Relaxed structures from a DFT study of an interstitial N2 molecule in amorphous In-Ga-Zn oxide (In:Ga:Zn = 4:2:3)

They can include metastable forms and reference structures, such as a clean host or a free molecule. Learned potentials proposed many of the starting structures, and made any amorphous part.

A periodic cell (Ga16In32N2O96Zn24), relaxed in r2SCAN:
170
Lattice="12.9624 0 0 0 12.9624 0 0 0 12.9624" pbc="T T T"
Ga 0.831 9.086 0.032
In 1.123 5.651 0.277
O 2.375 10.076 0.285
Zn 4.659 4.263 0.448
Zn 2.657 1.657 0.641
Zn 1.556 11.849 0.643
O 9.557 12.31 0.653
Zn 5.005 11.772 0.779
O 12.646 12.008 0.764
Ga 9.619 1.137 0.984
In 6.284 1.71 1.013
O 9.731 5.149 0.952
O 12.895 4.108 1.186
O 7.603 7.566 1.218
O 12.457 9.058 1.247
O 3.13 12.734 1.191
O 6.371 3.719 1.348
In 9.75 7.342 1.322
O 4.055 7.376 1.337
In 7.458 9.627 1.335
Zn 5.91 6.687 1.447
In 11.019 10.772 1.369
O 11.263 1.717 1.48
O 1.081 1.816 1.751
Zn 3.478 9.227 1.755
O 5.25 10.086 1.836
Zn 11.222 4.786 2.01
O 9.568 9.406 2.088
O 5.597 0.092 2.196
O 8.223 1.297 2.216
O 1.163 6.377 2.167
O 3.774 4.389 2.346
In 12.643 0.305 2.546
O 11.198 6.78 2.711
In 3.092 6.369 2.928
Ga 0.394 3.221 2.961
In 0.078 7.969 2.996
Zn 7.379 12.631 2.971
Ga 6.361 4.117 3.124
O 2.185 8.788 3.135
O 7.541 10.739 3.19
O 11.152 11.948 3.167
In 3.389 12.706 3.208
O 6.059 5.932 3.262
Ga 3.43 3.121 3.641
O 11.796 4.08 3.724
O 1.294 12.146 3.81
Zn 8.679 1.954 4.019
O 5.283 2.856 4.028
O 7.918 3.77 4.003
Zn 9.069 9.717 4.016
In 5.696 10.205 4.048
O 12.898 1.73 4.119
O 1.766 3.885 4.069
O 3.108 1.424 4.329
Zn 11.195 5.872 4.44
O 12.58 9.492 4.389
Zn 1.74 10.244 4.359
O 3.86 11.111 4.411
Ga 6.631 7.083 4.569
O 8.219 8.036 4.633
O 5.212 8.249 4.573
O 7.497 0.48 4.799
O 2.855 6.395 4.967
O 12.893 6.705 5.01
In 11.737 11.336 5.059
Zn 11.547 2.595 5.201
In 1.286 0.663 5.49
In 5.851 1.523 5.536
O 9.698 2.319 5.611
In 1.22 5.198 5.611
O 9.706 10.791 5.57
N 4.56 4.521 5.827
O 9.907 5.64 5.793
In 8.244 4.304 5.937
O 6.394 10.943 5.906
In 3.58 8.07 5.95
Zn 8.073 11.896 5.951
O 12.312 0.058 6.147
O 6.967 6.131 6.177
O 1.849 9.304 6.172
In 12.895 8.391 6.262
Zn 4.149 11.418 6.386
O 12.555 3.793 6.534
N 4.279 3.813 6.618
In 8.903 7.392 6.554
O 4.852 0.316 6.845
O 6.953 2.723 6.938
O 2.348 12.191 6.854
O 1.913 1.947 7.032
O 12.36 10.349 7.004
O 10.882 7.941 7.054
Zn 10.979 4.65 7.247
O 4.334 9.62 7.183
In 8.993 1.886 7.646
O 1.821 4.851 7.586
O 4.343 6.797 7.555
O 8.359 9.264 7.594
Zn 6.381 9.883 7.552
In 10.353 9.966 7.608
Ga 0.902 3.24 7.828
O 9.203 3.994 7.768
O 7.991 12.899 7.824
Zn 3.225 0.813 7.903
In 1.255 10.8 7.92
Ga 6.293 6.472 7.984
Zn 11.823 12.95 8.011
O 0.285 7.729 8.3
Zn 6.002 12.823 8.413
O 10.789 1.545 8.514
O 8.217 6.601 8.5
In 3.543 5.246 8.749
O 10.489 11.671 8.694
Ga 6.416 3.096 8.766
O 5.783 4.826 8.773
Ga 11.497 7.342 8.847
O 6.181 8.192 8.753
O 11.024 5.544 8.972
In 4.138 8.608 9.047
O 5.772 11.063 9.109
O 5.559 1.571 9.278
Ga 8.849 12.097 9.275
O 0.234 12.224 9.252
Zn 8.984 5.026 9.412
O 0.352 2.672 9.452
O 2.253 9.714 9.473
In 8.25 8.485 9.631
O 10.411 8.739 9.579
O 8.031 2.675 9.661
O 3.156 0.365 9.784
O 3.317 3.542 9.851
O 3.113 6.917 10.041
Zn 11.421 2.269 10.104
In 1.154 7.857 10.215
In 1.221 0.918 10.315
O 8.274 10.665 10.299
Zn 11.976 5.193 10.657
O 12.162 7.183 10.733
O 9.028 0.109 10.85
In 4.661 1.05 11.103
In 6.2 10.32 11.065
Ga 8.08 1.657 11.17
Ga 2.233 3.871 11.225
O 4.358 9.118 11.182
In 3.005 10.835 11.178
O 0.78 4.993 11.285
O 8.519 5.186 11.264
In 12.354 11.744 11.317
O 12.179 0.925 11.382
O 7.162 8.395 11.363
Ga 11.13 8.764 11.375
O 12.951 9.59 11.378
O 11.154 3.639 11.556
O 1.492 12.165 11.654
O 4.724 11.888 11.818
O 6.594 1.069 12.027
O 1.62 2.283 12.006
Zn 7.44 6.634 12.028
O 10.649 10.621 11.976
Ga 8.948 11.52 12.009
In 3.887 7.086 12.098
O 1.685 7.563 12.344
O 9.928 7.864 12.35
Ga 9.525 4.175 12.4
O 3.048 4.988 12.554
O 5.634 5.977 12.569
O 8.958 2.387 12.655
O 7.289 11.001 12.797
O 4.357 2.219 12.918
In 12.579 2.385 12.909

A periodic cell (Ga16In32N2O96Zn24), relaxed in HSE06:
170
Lattice="12.9624 0 0 0 12.9624 0 0 0 12.9624" pbc="T T T"
Ga 0.834 9.072 0.034
In 1.124 5.647 0.279
O 2.38 10.059 0.276
Zn 4.641 4.249 0.461
Zn 2.646 1.636 0.628
Zn 1.562 11.827 0.636
O 9.564 12.303 0.638
Zn 4.99 11.772 0.785
O 12.653 12.002 0.765
O 9.733 5.158 0.942
Ga 9.618 1.129 0.974
In 6.284 1.709 1.003
O 12.899 4.107 1.187
O 7.599 7.602 1.236
O 3.121 12.724 1.212
O 4.047 7.364 1.343
In 9.733 7.351 1.321
O 12.476 9.079 1.259
O 6.338 3.698 1.382
In 7.462 9.649 1.352
In 11.024 10.775 1.365
O 11.266 1.702 1.457
Zn 5.918 6.699 1.453
O 1.066 1.813 1.749
Zn 3.484 9.217 1.759
O 5.251 10.09 1.848
Zn 11.237 4.816 1.994
O 9.57 9.421 2.083
O 5.602 0.106 2.173
O 8.234 1.293 2.209
O 1.154 6.398 2.15
O 3.77 4.394 2.374
In 12.637 0.307 2.537
O 11.188 6.796 2.707
In 3.069 6.366 2.919
Ga 0.378 3.211 2.961
In 0.071 7.979 2.993
Zn 7.361 12.642 2.973
O 2.17 8.796 3.121
Ga 6.322 4.113 3.152
O 7.53 10.743 3.199
O 11.181 11.932 3.161
In 3.362 12.7 3.218
O 6.079 5.936 3.267
Ga 3.406 3.123 3.659
O 11.783 4.082 3.71
O 1.291 12.139 3.816
Zn 8.668 1.958 4.021
O 7.871 3.752 4.038
Zn 9.062 9.709 4.016
O 12.877 1.721 4.115
O 5.247 2.864 4.079
O 1.744 3.893 4.067
In 5.697 10.205 4.06
O 3.058 1.423 4.293
Zn 11.203 5.876 4.436
O 12.58 9.481 4.404
Zn 1.729 10.231 4.364
O 3.881 11.128 4.407
Ga 6.637 7.082 4.579
O 8.225 8.027 4.648
O 5.229 8.258 4.597
O 7.486 0.485 4.8
O 2.854 6.408 4.951
O 12.898 6.703 5.021
In 11.738 11.321 5.054
Zn 11.54 2.625 5.193
In 1.268 0.652 5.482
In 5.873 1.538 5.561
O 9.694 2.322 5.617
In 1.23 5.209 5.607
O 9.716 10.79 5.562
O 9.904 5.642 5.788
In 8.251 4.308 5.945
N 4.567 4.543 5.879
O 6.401 10.937 5.908
In 3.588 8.066 5.955
Zn 8.075 11.9 5.954
O 12.326 0.016 6.147
O 6.975 6.129 6.182
O 1.859 9.286 6.167
In 12.91 8.386 6.268
Zn 4.14 11.417 6.388
O 12.552 3.804 6.536
N 4.278 3.794 6.617
In 8.912 7.387 6.557
O 4.853 0.327 6.839
O 2.341 12.182 6.863
O 1.895 1.936 7.008
O 6.96 2.729 6.953
O 12.374 10.33 7.013
O 10.889 7.937 7.054
O 4.325 9.616 7.192
Zn 10.979 4.667 7.25
O 1.833 4.839 7.564
O 4.335 6.8 7.56
O 8.375 9.256 7.584
Zn 6.378 9.884 7.554
In 10.363 9.954 7.592
In 8.998 1.898 7.653
Ga 0.905 3.236 7.811
O 9.205 3.996 7.766
O 7.995 12.914 7.825
Zn 3.215 0.817 7.889
In 1.248 10.809 7.933
Ga 6.294 6.468 7.981
Zn 11.816 12.942 8.011
O 0.295 7.726 8.299
Zn 6.007 12.831 8.409
O 10.773 1.529 8.529
O 8.218 6.609 8.492
O 10.468 11.662 8.647
O 6.179 8.188 8.734
Ga 6.418 3.1 8.777
O 5.781 4.829 8.772
In 3.528 5.27 8.751
Ga 11.509 7.348 8.846
O 11.028 5.556 8.976
In 4.147 8.61 9.047
O 5.789 11.066 9.119
O 5.574 1.573 9.297
Ga 8.851 12.095 9.265
O 0.228 12.221 9.267
O 0.364 2.654 9.432
Zn 8.992 5.043 9.407
O 2.26 9.725 9.477
In 8.262 8.493 9.604
O 10.418 8.735 9.577
O 8.03 2.676 9.663
O 3.154 0.42 9.783
O 3.306 3.59 9.852
O 3.109 6.935 10.043
Zn 11.443 2.258 10.105
In 1.16 7.88 10.209
In 1.222 0.915 10.32
O 8.285 10.662 10.287
Zn 11.975 5.207 10.666
O 12.184 7.196 10.718
O 9.013 0.102 10.841
In 4.67 1.034 11.104
In 6.216 10.303 11.056
Ga 8.08 1.654 11.166
Ga 2.226 3.872 11.231
O 4.372 9.108 11.176
In 3.017 10.809 11.195
O 0.767 4.977 11.311
O 8.519 5.178 11.261
O 7.181 8.377 11.32
In 12.38 11.747 11.337
O 12.202 0.923 11.392
Ga 11.144 8.774 11.366
O 0.001 9.59 11.386
O 11.152 3.641 11.555
O 1.516 12.153 11.647
O 4.724 11.875 11.815
O 6.595 1.08 12.028
O 1.611 2.286 12.005
Zn 7.397 6.609 11.98
O 10.67 10.636 11.954
Ga 8.961 11.511 11.994
In 3.872 7.077 12.104
O 1.684 7.555 12.337
Ga 9.526 4.173 12.4
O 9.986 7.871 12.373
O 8.961 2.384 12.646
O 3.038 4.988 12.562
O 5.616 5.983 12.577
O 7.311 10.965 12.776
O 4.35 2.203 12.905
In 12.58 2.392 12.909
